Relaxed structures from a DFT study of Ru(CO)2 adsorbed on Ru/Si-terminated CsCl-type RuSi(110)

They can include metastable forms and reference structures, such as a clean host or a free molecule. Learned potentials proposed many of the starting structures, and made any amorphous part.

A slab (C2O2Ru33Si32), relaxed in rev-vdW-DF2 with the first 32 atoms held:
69
Lattice="10.1525 0 0 -3.3842 9.5719 0 0 0 22.5" pbc="T T F"
Ru 0.846 1.196 6
Si 3.384 1.196 6
Ru 5.922 1.196 6
Si 8.46 1.196 6
Si 0 3.59 6
Ru 2.538 3.59 6
Si 5.076 3.59 6
Ru 7.614 3.59 6
Ru -0.846 5.982 6
Si 1.692 5.982 6
Ru 4.23 5.982 6
Si 6.768 5.982 6
Si -1.692 8.375 6
Ru 0.846 8.375 6
Si 3.384 8.375 6
Ru 5.922 8.375 6
Si 0 0 8.072
Ru 2.538 0 8.072
Si 5.076 0 8.072
Ru 7.614 0 8.072
Ru -0.846 2.393 8.072
Si 1.692 2.393 8.072
Ru 4.23 2.393 8.072
Si 6.768 2.393 8.072
Si -1.692 4.786 8.072
Ru 0.846 4.786 8.072
Si 3.384 4.786 8.072
Ru 5.922 4.786 8.072
Ru -2.538 7.179 8.072
Si 0 7.179 8.072
Ru 2.538 7.179 8.072
Si 5.076 7.179 8.072
Ru 5.921 1.193 10.087
Ru 2.525 3.586 10.089
Ru 7.612 3.591 10.075
Ru -0.844 5.984 10.087
Ru 4.236 5.978 10.075
Ru 0.816 8.396 10.103
Ru 5.921 8.389 10.088
Ru 0.895 1.162 10.178
Si 3.397 1.211 10.193
Si 8.448 1.2 10.189
Si -0.008 3.599 10.19
Si 5.077 3.596 10.17
Si 1.7 5.983 10.172
Si 6.762 5.979 10.17
Si -1.702 8.358 10.193
Si 3.386 8.367 10.172
Ru 4.239 2.423 12.114
Ru 9.265 2.422 12.116
Ru 0.855 4.821 12.119
Ru 5.929 4.781 12.115
Ru 2.567 7.158 12.11
Ru 7.589 7.16 12.114
Ru 4.201 9.551 12.118
Si 6.776 2.389 12.246
Si -1.687 4.779 12.247
Si 1.732 2.504 12.271
Si 3.416 4.815 12.303
Si 0.015 7.138 12.251
Si 5.059 7.138 12.303
Ru -0.687 9.458 12.312
Si 6.677 9.497 12.271
Si 1.735 9.57 12.252
Ru 0.855 1.189 13.968
C -0.777 9.514 14.237
C -0.528 2.153 14.834
O -0.565 9.355 15.385
O 8.85 2.69 15.512

A slab (C2O2Ru33Si32), relaxed in rev-vdW-DF2 with the first 32 atoms held:
69
Lattice="10.1525 0 0 -3.3842 9.5719 0 0 0 22.5" pbc="T T F"
Ru 0.846 1.196 6
Si 3.384 1.196 6
Ru 5.922 1.196 6
Si 8.46 1.196 6
Si 0 3.59 6
Ru 2.538 3.59 6
Si 5.076 3.59 6
Ru 7.614 3.59 6
Ru -0.846 5.982 6
Si 1.692 5.982 6
Ru 4.23 5.982 6
Si 6.768 5.982 6
Si -1.692 8.375 6
Ru 0.846 8.375 6
Si 3.384 8.375 6
Ru 5.922 8.375 6
Si 0 0 8.072
Ru 2.538 0 8.072
Si 5.076 0 8.072
Ru 7.614 0 8.072
Ru -0.846 2.393 8.072
Si 1.692 2.393 8.072
Ru 4.23 2.393 8.072
Si 6.768 2.393 8.072
Si -1.692 4.786 8.072
Ru 0.846 4.786 8.072
Si 3.384 4.786 8.072
Ru 5.922 4.786 8.072
Ru -2.538 7.179 8.072
Si 0 7.179 8.072
Ru 2.538 7.179 8.072
Si 5.076 7.179 8.072
Ru 0.846 1.196 10.087
Ru 5.922 1.197 10.081
Ru 2.551 3.579 10.067
Ru 7.618 3.595 10.093
Ru 4.229 5.982 10.087
Ru 0.842 8.37 10.094
Ru 5.909 8.385 10.067
Si 3.388 1.195 10.17
Si 8.456 1.195 10.168
Si 0.016 3.593 10.211
Si 5.077 3.585 10.168
Ru -0.846 5.983 10.154
Si 1.694 5.966 10.211
Si 6.766 5.999 10.211
Si -1.709 8.372 10.211
Si 3.382 8.379 10.169
Ru 2.551 0.039 12.124
Ru 7.6 0.008 12.121
Ru 9.293 2.349 12.122
Ru 4.243 2.382 12.121
Ru 5.885 4.758 12.122
Ru 2.571 7.204 12.124
Si 1.693 2.396 12.238
Ru 0.941 4.72 12.166
Si 3.379 4.782 12.244
Si 5.078 7.181 12.238
Ru 7.52 7.247 12.166
Si 6.766 9.566 12.244
Si 5.096 0.028 12.298
Si 6.745 2.361 12.298
Si 8.34 4.615 12.267
Si 0.111 7.336 12.264
Ru -0.856 5.97 13.858
C 0.367 5.048 15.005
C -2.135 6.818 15.001
O 1.07 4.503 15.747
O 7.268 7.3 15.741

A slab (C2O2Ru33Si32), relaxed in rev-vdW-DF2 with the first 32 atoms held:
69
Lattice="10.1525 0 0 -3.3842 9.5719 0 0 0 22.5" pbc="T T F"
Ru 0.846 1.196 6
Si 3.384 1.196 6
Ru 5.922 1.196 6
Si 8.46 1.196 6
Si 0 3.59 6
Ru 2.538 3.59 6
Si 5.076 3.59 6
Ru 7.614 3.59 6
Ru -0.846 5.982 6
Si 1.692 5.982 6
Ru 4.23 5.982 6
Si 6.768 5.982 6
Si -1.692 8.375 6
Ru 0.846 8.375 6
Si 3.384 8.375 6
Ru 5.922 8.375 6
Si 0 0 8.072
Ru 2.538 0 8.072
Si 5.076 0 8.072
Ru 7.614 0 8.072
Ru -0.846 2.393 8.072
Si 1.692 2.393 8.072
Ru 4.23 2.393 8.072
Si 6.768 2.393 8.072
Si -1.692 4.786 8.072
Ru 0.846 4.786 8.072
Si 3.384 4.786 8.072
Ru 5.922 4.786 8.072
Ru -2.538 7.179 8.072
Si 0 7.179 8.072
Ru 2.538 7.179 8.072
Si 5.076 7.179 8.072
Ru 0.848 1.199 10.087
Ru 5.928 1.192 10.075
Ru 2.508 3.611 10.104
Ru 7.613 3.602 10.088
Ru 4.229 5.979 10.087
Ru 0.833 8.372 10.088
Ru 5.92 8.377 10.075
Si 3.393 1.197 10.171
Si 8.455 1.193 10.17
Si -0.01 3.572 10.193
Si 5.078 3.581 10.171
Ru -0.797 5.948 10.178
Si 1.705 5.997 10.193
Si 6.756 5.986 10.189
Si -1.701 8.385 10.189
Si 3.385 8.382 10.17
Ru 2.548 0.035 12.118
Ru 4.259 2.373 12.11
Ru 9.28 2.375 12.114
Ru 5.893 4.764 12.118
Ru 2.547 7.209 12.114
Ru 7.572 7.208 12.116
Ru 4.236 9.567 12.115
Si 5.083 7.175 12.246
Si -3.379 9.565 12.246
Si 5.108 0.029 12.303
Si 1.708 2.352 12.252
Si 6.752 2.353 12.303
Ru 1.006 4.672 12.313
Si 8.37 4.712 12.27
Si 3.428 4.785 12.253
Si 0.04 7.291 12.272
Ru -0.839 5.978 13.968
C 0.911 4.73 14.238
C -2.22 6.952 14.824
O 1.118 4.575 15.388
O 7.157 7.497 15.495

A slab (C2O2Ru33Si32), relaxed in rev-vdW-DF2 with the first 32 atoms held:
69
Lattice="10.1525 0 0 -3.3842 9.5719 0 0 0 22.5" pbc="T T F"
Ru 0.846 1.196 6
Si 3.384 1.196 6
Ru 5.922 1.196 6
Si 8.46 1.196 6
Si 0 3.59 6
Ru 2.538 3.59 6
Si 5.076 3.59 6
Ru 7.614 3.59 6
Ru -0.846 5.982 6
Si 1.692 5.982 6
Ru 4.23 5.982 6
Si 6.768 5.982 6
Si -1.692 8.375 6
Ru 0.846 8.375 6
Si 3.384 8.375 6
Ru 5.922 8.375 6
Si 0 0 8.072
Ru 2.538 0 8.072
Si 5.076 0 8.072
Ru 7.614 0 8.072
Ru -0.846 2.393 8.072
Si 1.692 2.393 8.072
Ru 4.23 2.393 8.072
Si 6.768 2.393 8.072
Si -1.692 4.786 8.072
Ru 0.846 4.786 8.072
Si 3.384 4.786 8.072
Ru 5.922 4.786 8.072
Ru -2.538 7.179 8.072
Si 0 7.179 8.072
Ru 2.538 7.179 8.072
Si 5.076 7.179 8.072
Ru 0.847 1.197 10.081
Ru 5.923 1.197 10.086
Ru 2.542 3.596 10.093
Ru 7.628 3.58 10.067
Ru -0.846 5.983 10.086
Ru 0.833 8.385 10.067
Ru 5.919 8.371 10.093
Si 3.38 1.197 10.169
Si 8.465 1.197 10.168
Si 0.002 3.586 10.169
Si 5.094 3.593 10.211
Si 1.69 6 10.211
Ru 4.231 5.983 10.157
Si 6.771 5.966 10.211
Si -1.693 8.38 10.169
Si 3.367 8.372 10.211
Ru 2.525 0.01 12.121
Ru 7.628 0.043 12.122
Ru -0.832 2.383 12.121
Ru 4.217 2.351 12.122
Ru 0.811 4.76 12.122
Ru -2.503 7.206 12.122
Si 6.77 2.397 12.241
Ru 6.02 4.717 12.168
Si 8.458 4.783 12.241
Si 0.002 7.182 12.241
Ru 2.44 7.248 12.168
Si 1.691 9.569 12.241
Si 0.022 0.031 12.298
Si 1.671 2.363 12.298
Si 3.267 4.621 12.266
Si 5.194 7.346 12.261
Ru 4.234 5.986 13.851
C 5.494 5.104 14.989
C 2.986 6.881 14.992
O 6.228 4.593 15.725
O 2.263 7.404 15.732

A slab (C2O2Ru33Si32), relaxed in rev-vdW-DF2 with the first 32 atoms held:
69
Lattice="10.1525 0 0 -3.3842 9.5719 0 0 0 22.5" pbc="T T F"
Ru 0.846 1.196 6
Si 3.384 1.196 6
Ru 5.922 1.196 6
Si 8.46 1.196 6
Si 0 3.59 6
Ru 2.538 3.59 6
Si 5.076 3.59 6
Ru 7.614 3.59 6
Ru -0.846 5.982 6
Si 1.692 5.982 6
Ru 4.23 5.982 6
Si 6.768 5.982 6
Si -1.692 8.375 6
Ru 0.846 8.375 6
Si 3.384 8.375 6
Ru 5.922 8.375 6
Si 0 0 8.072
Ru 2.538 0 8.072
Si 5.076 0 8.072
Ru 7.614 0 8.072
Ru -0.846 2.393 8.072
Si 1.692 2.393 8.072
Ru 4.23 2.393 8.072
Si 6.768 2.393 8.072
Si -1.692 4.786 8.072
Ru 0.846 4.786 8.072
Si 3.384 4.786 8.072
Ru 5.922 4.786 8.072
Ru -2.538 7.179 8.072
Si 0 7.179 8.072
Ru 2.538 7.179 8.072
Si 5.076 7.179 8.072
Ru 0.813 1.226 10.136
Ru 5.929 1.195 10.085
Ru 2.499 3.611 10.136
Ru 7.636 3.571 10.119
Ru -0.821 5.968 10.119
Ru 4.228 5.975 10.083
Ru 0.85 8.369 10.085
Ru 5.929 8.38 10.082
Si 3.414 1.175 10.18
Si 8.446 1.179 10.195
Si -0.008 3.595 10.186
Si 5.081 3.592 10.173
Si 1.704 6.002 10.195
Si 6.765 5.984 10.182
Si -1.693 8.37 10.173
Si 3.385 8.375 10.167
Si 1.809 2.31 12.117
Ru 4.273 2.398 12.12
Ru 5.897 4.79 12.124
Ru 2.561 7.192 12.12
Ru 7.603 7.201 12.123
Ru -0.837 9.53 12.12
Ru 4.226 9.547 12.12
Si 8.386 4.839 12.238
Si 5.066 0.007 12.294
Si 10.143 0.012 12.269
Si 6.75 2.385 12.278
Ru 9.216 2.439 12.257
Si 3.369 4.791 12.269
Ru 0.772 4.857 12.257
Si 0.002 7.199 12.278
Si 5.084 7.174 12.258
Ru 1.047 2.85 14.168
C 9.276 2.463 14.317
C 0.773 4.792 14.318
O 8.613 2.313 15.289
O 0.696 5.468 15.29
